KBeP (P63/mmc)

KBeP was derived from NaBeP (P63/mmc; itself a constructed crystal) by replacing Na by K.

Method
The geometry is from r2SCAN (VASP, 520 eV cutoff) under symmetry constraints. Single-point runs followed with the hybrid HSE06 (VASP). Values from PBEsol (Quantum ESPRESSO) and the machine-learned potential MACE-MPA-0 follow a separate relaxation.

Computing times, on virtual CPUs of a shared Intel Xeon server
Method | k-points | One run
r2SCAN (VASP) | 11×11×4 | not given
r2SCAN (GPAW) | 11×11×4 | 2.9 min on 2 CPUs
PBEsol (Quantum ESPRESSO) | 11×11×4 | not given
revTPSS (VASP) | 11×11×4 | not given
HSE06 (VASP) | 6×6×2 | not given
MACE-MPA-0 | n/a | under 1 s on 1 CPU
One run is the wall time to compute the 6-atom cell from scratch, at fixed geometry with those k-points, plus any analysis of its bands, orbitals and charges, which differs between methods.

The formation energy's elemental references include orthorhombic P.

Structure
data_KBeP
_symmetry_space_group_name_H-M 'P63/mmc'
_symmetry_Int_Tables_number 194
_cell_length_a 3.739
_cell_length_b 3.739
_cell_length_c 10.303
_cell_angle_alpha 90
_cell_angle_beta 90
_cell_angle_gamma 120
loop_
_atom_site_label
_atom_site_fract_x
_atom_site_fract_y
_atom_site_fract_z
Be1 0.3333 0.6667 0.25
K1 0 0 0
P1 0.6667 0.3333 0.25

Stability
At 0 K, optPBE-vdW in the program VASP finds no imaginary vibration at the zone centre.

Properties
Property | Method and value
Band gap (eV) | r2SCAN gives 1.39, HSE06 gives 1.85, PBEsol gives 0.98
Formation energy (eV/atom) | r2SCAN gives −0.558, PBEsol gives −0.433, MACE-MPA-0 gives −0.441
Volume per atom (Å³) | r2SCAN gives 20.79, PBEsol gives 20.29, MACE-MPA-0 gives 21.42
Bulk modulus (GPa) | MACE-MPA-0 gives 51
Harmonic-mean electron mass (m_e) | r2SCAN gives 0.442, PBEsol gives 0.417
Harmonic-mean hole mass (m_e) | r2SCAN gives 0.42, PBEsol gives 0.41
Highest TO phonon at Γ (cm⁻¹) | MACE-MPA-0 gives 598

In r2SCAN the gap is indirect; the valence edge is mainly P p; the conduction edge is mainly Be p and K d.